Relaxed structures from a DFT study of an interstitial N2 molecule in amorphous In-Ga-Zn oxide (In:Ga:Zn = 5:1:6)

They can include metastable forms and reference structures, such as a clean host or a free molecule. Learned potentials proposed many of the starting structures, and made any amorphous part.

A periodic cell (Ga6In30N2O90Zn36), relaxed in r2SCAN:
164
Lattice="12.7649 0 0 0 12.7649 0 0 0 12.7649" pbc="T T T"
Zn 3.225 6.711 0.111
O 3.022 4.419 0.245
Zn 7.146 8.309 0.283
Ga 1.914 12.705 0.346
O 7.287 10.348 0.379
Zn 5.896 4.937 0.53
O 8.517 6.922 0.505
Zn 10.245 7.828 0.482
O 9.215 12.587 0.546
O 5.7 3.008 0.562
Zn 3.763 2.716 0.681
O 5.136 6.705 0.658
Zn 8.875 2.427 0.891
O 12.667 4.878 0.883
O 9.509 4.364 0.99
O 10.892 2.056 1.147
Ga 11.242 3.868 1.489
O 10.059 9.519 1.619
Zn 1.813 4.745 1.74
O 2.11 6.722 1.711
O 4.042 9.706 1.683
O 5.476 12.61 1.687
In 0.085 7.123 1.84
O 0.536 9.297 1.842
N 0.803 1.743 2.013
N 1.391 2.665 1.967
O 11.675 12.301 2.015
In 5.935 10.544 2.093
O 2.211 12.217 2.1
O 7.873 1.68 2.333
Zn 6.034 2.383 2.338
O 10.82 6.707 2.282
O 6.748 8.538 2.278
In 8.838 5.864 2.368
Ga 5.723 7.026 2.384
Zn 8.489 12.593 2.444
O 6.769 5.449 2.457
O 3.868 2.421 2.703
In 11.789 10.459 2.834
In 3.86 0.33 3.03
Zn 8.601 9.195 2.956
In 2.492 10.235 2.984
In 11.378 1.209 3.22
O 11.58 3.384 3.26
O 7.692 10.985 3.31
Zn 2.795 6.739 3.562
O 2.151 4.846 3.775
O 8.888 4.267 3.946
O 4.74 6.838 3.863
O 0.28 7.222 4.045
O 8.742 7.486 4.01
O 4.17 11.214 4.047
O 9.533 0.637 4.175
Zn 8.322 2.283 4.228
O 6.338 2.976 4.15
O 0.755 10.597 4.201
Zn 6.956 4.817 4.33
In 10.882 7.413 4.298
O 2.707 8.569 4.384
O 10.865 9.525 4.399
O 0.158 1.022 4.606
In 3.023 3.109 4.728
Ga 10.544 3.987 4.663
O 3.821 1.109 5.035
Zn 0.864 8.791 5.031
Zn 0.662 5.271 5.107
O 11.408 5.501 5.114
Zn 7.327 11.046 5.242
In 4.547 8.326 5.346
Zn 0.552 12.102 5.404
In 5.788 1.802 5.784
O 6.516 9.067 5.816
O 10.65 2.677 5.913
O 6.225 12.498 5.937
Zn 9.844 12.623 5.918
O 1.306 3.445 5.952
O 7.15 5.803 5.997
Zn 12.56 2.143 6.09
In 8.153 7.707 6.127
In 4.152 11.957 6.061
O 8.919 10.841 6.344
O 7.706 2.543 6.407
O 4.468 3.39 6.393
O 10.267 7.821 6.439
O 11.625 11.904 6.441
O 4.047 6.634 6.49
In 10.944 9.874 6.504
Zn 5.309 5.201 6.579
O 2.037 11.93 6.704
O 0.329 9.099 6.907
O 4.102 9.881 6.868
Zn 11.209 6.149 6.967
O 0.378 5.754 7.181
Zn 7.914 4.416 7.359
O 9.743 5.144 7.613
In 2.143 9.967 7.74
Zn 10.533 3.282 7.776
O 4.193 0.49 7.949
In 5.95 9.419 7.921
O 9.515 0.131 7.988
O 12.276 2.54 8.11
In 1.115 3.905 8.068
Zn 0.386 7.454 8.082
In 8.08 1.561 8.209
O 8.029 8.853 8.235
O 6.137 4.571 8.281
Ga 2.308 0.15 8.353
Zn 11.455 12.32 8.396
In 4.264 2.749 8.516
In 3.633 6.584 8.499
O 10.711 10.374 8.63
In 8.618 10.978 8.562
O 2.965 4.613 8.663
O 2.159 8.039 8.701
O 2.139 1.942 8.819
O 5.37 7.725 8.915
O 9.081 3.119 9.039
O 6.449 11.129 8.964
O 6.266 1.797 9.09
O 0.379 12.63 9.235
O 2.68 11.276 9.261
Zn 10.065 5.801 9.416
O 11.649 7.081 9.357
Zn 5.484 12.748 9.381
In 6.362 5.781 9.918
O 8.358 6.358 10.096
Zn 8.196 8.261 10.104
In 11.211 9.004 10.093
In 0.252 1.784 10.205
O 0.742 3.854 10.417
O 0.428 9.446 10.519
Zn 1.167 11.324 10.466
O 4.355 3.05 10.585
O 4.349 6.057 10.558
Zn 1.733 8.018 10.627
O 8.461 11.395 10.711
Zn 9.939 2.902 10.773
O 11.07 1.378 10.869
In 2.828 4.469 10.89
Zn 4.841 8.011 10.884
O 10.552 4.823 11.084
In 6.329 2.683 11.233
O 6.609 8.593 11.2
Zn 6.602 10.625 11.199
O 1.63 6.25 11.339
O 6.2 0.549 11.402
O 9.633 8.777 11.382
In 12.488 5.502 11.545
O 6.941 4.71 11.634
Zn 8.191 0.312 11.663
O 4.797 11.134 11.742
O 8.377 2.237 11.778
O 3.226 8.393 11.777
Zn 8.787 5.406 11.987
O 11.388 11.016 12.041
O 0.611 0.811 12.192
O 1.776 11.016 12.321
O 12.102 7.61 12.597
In 0.101 9.704 12.641
Zn 3.511 10.059 12.641
In 9.351 10.58 12.605
Ga 5 12.712 12.644
In 11.342 0.323 12.725
O 3.439 0.928 12.745

A periodic cell (Ga6In30N2O90Zn36), relaxed in HSE06:
164
Lattice="12.7649 0 0 0 12.7649 0 0 0 12.7649" pbc="T T T"
Zn 3.204 6.699 0.116
O 2.984 4.386 0.237
Zn 7.189 8.313 0.269
Ga 1.925 12.683 0.329
O 7.334 10.35 0.37
Zn 5.908 4.932 0.529
O 8.55 6.922 0.497
Zn 10.27 7.836 0.474
O 9.223 12.586 0.534
O 5.691 3.006 0.555
Zn 3.758 2.699 0.678
O 5.104 6.673 0.675
Zn 8.88 2.421 0.887
O 12.667 4.843 0.92
O 9.519 4.361 1
O 10.89 2.049 1.187
Ga 11.235 3.855 1.527
O 10.068 9.525 1.6
O 2.095 6.708 1.72
O 4.052 9.734 1.7
O 5.465 12.61 1.688
Zn 1.833 4.733 1.768
O 0.515 9.295 1.827
In 0.087 7.135 1.854
N 0.813 1.697 2.033
N 1.335 2.65 2.035
In 5.955 10.55 2.03
O 2.236 12.211 2.079
O 11.627 12.309 2.059
O 6.741 8.541 2.236
O 7.866 1.676 2.322
Zn 6.024 2.366 2.331
O 10.83 6.7 2.293
O 6.79 5.474 2.446
In 8.853 5.872 2.356
Ga 5.722 7.033 2.373
Zn 8.495 12.593 2.432
O 3.862 2.408 2.699
In 11.803 10.462 2.823
Zn 8.591 9.203 2.91
In 3.854 0.333 3.036
In 2.519 10.257 3.006
In 11.355 1.209 3.263
O 11.569 3.378 3.291
O 7.672 10.985 3.292
Zn 2.804 6.748 3.56
O 2.177 4.847 3.805
O 8.902 4.278 3.941
O 4.748 6.869 3.859
O 0.279 7.22 4.043
O 8.747 7.506 3.979
O 6.338 2.981 4.143
O 4.127 11.256 4.079
O 9.513 0.65 4.187
Zn 8.32 2.298 4.202
O 0.77 10.613 4.173
Zn 6.97 4.82 4.307
In 10.881 7.413 4.293
O 2.714 8.579 4.388
O 10.93 9.513 4.396
O 0.135 1.012 4.623
In 3.034 3.116 4.749
Ga 10.546 4.011 4.686
O 3.828 1.138 5.036
Zn 0.852 8.811 5.001
Zn 0.666 5.284 5.131
O 11.399 5.526 5.139
Zn 7.306 11.066 5.227
In 4.535 8.319 5.363
Zn 0.545 12.091 5.409
In 5.796 1.817 5.774
O 6.499 9.053 5.824
O 10.66 2.692 5.92
O 6.203 12.52 5.927
Zn 9.826 12.625 5.928
O 1.326 3.439 5.963
O 7.151 5.819 5.968
Zn 12.569 2.163 6.09
In 8.134 7.717 6.073
In 4.139 11.985 6.072
O 8.901 10.846 6.326
O 7.698 2.557 6.41
O 4.481 3.383 6.418
O 10.222 7.845 6.403
O 11.606 11.892 6.434
O 4.063 6.637 6.513
In 10.916 9.878 6.486
Zn 5.323 5.203 6.601
O 2.036 11.936 6.712
O 0.355 9.118 6.89
O 4.108 9.891 6.869
Zn 11.191 6.2 6.999
O 0.388 5.741 7.176
Zn 7.929 4.444 7.331
O 9.752 5.134 7.62
In 2.159 9.964 7.728
Zn 10.553 3.289 7.78
In 5.95 9.411 7.924
O 9.475 0.131 7.99
O 4.177 0.48 7.965
Zn 0.43 7.459 8.027
O 12.297 2.56 8.127
In 1.125 3.906 8.069
In 8.079 1.593 8.204
O 8.02 8.874 8.244
O 6.184 4.607 8.281
Ga 2.291 0.137 8.364
Zn 11.443 12.305 8.382
In 4.239 2.717 8.519
In 3.64 6.581 8.512
O 10.693 10.377 8.605
In 8.603 10.981 8.55
O 2.962 4.613 8.669
O 2.174 8.039 8.704
O 2.14 1.929 8.827
O 5.356 7.739 8.927
O 9.114 3.099 9.049
O 6.443 11.123 8.951
O 6.268 1.798 9.081
O 11.578 7.124 9.17
O 0.357 12.637 9.242
O 2.637 11.26 9.261
Zn 10.055 5.79 9.428
Zn 5.502 12.75 9.363
In 6.369 5.773 9.93
In 11.199 8.976 10.017
O 8.354 6.361 10.114
Zn 8.192 8.264 10.106
In 0.254 1.776 10.221
O 0.766 3.821 10.451
O 0.387 9.416 10.524
Zn 1.124 11.302 10.462
O 4.37 3.061 10.566
O 4.359 6.048 10.55
Zn 1.723 8.005 10.627
O 8.46 11.392 10.699
Zn 9.94 2.894 10.786
O 11.095 1.401 10.921
In 2.84 4.46 10.888
Zn 4.837 8.004 10.892
O 10.585 4.835 11.089
In 6.323 2.675 11.237
O 6.607 8.588 11.209
Zn 6.612 10.618 11.202
O 1.617 6.226 11.32
O 6.191 0.546 11.399
O 9.67 8.794 11.354
O 6.945 4.697 11.631
In 12.526 5.409 11.618
Zn 8.184 0.306 11.669
O 8.365 2.234 11.778
O 3.215 8.377 11.781
O 4.819 11.107 11.797
Zn 8.795 5.403 11.986
O 11.412 11.046 12.081
O 0.617 0.801 12.206
O 1.758 10.993 12.314
O 12.123 7.581 12.611
In 0.078 9.683 12.631
In 9.384 10.593 12.578
Ga 4.997 12.71 12.644
O 3.438 0.914 12.717
Zn 3.491 10.042 12.651
In 11.357 0.335 12.76
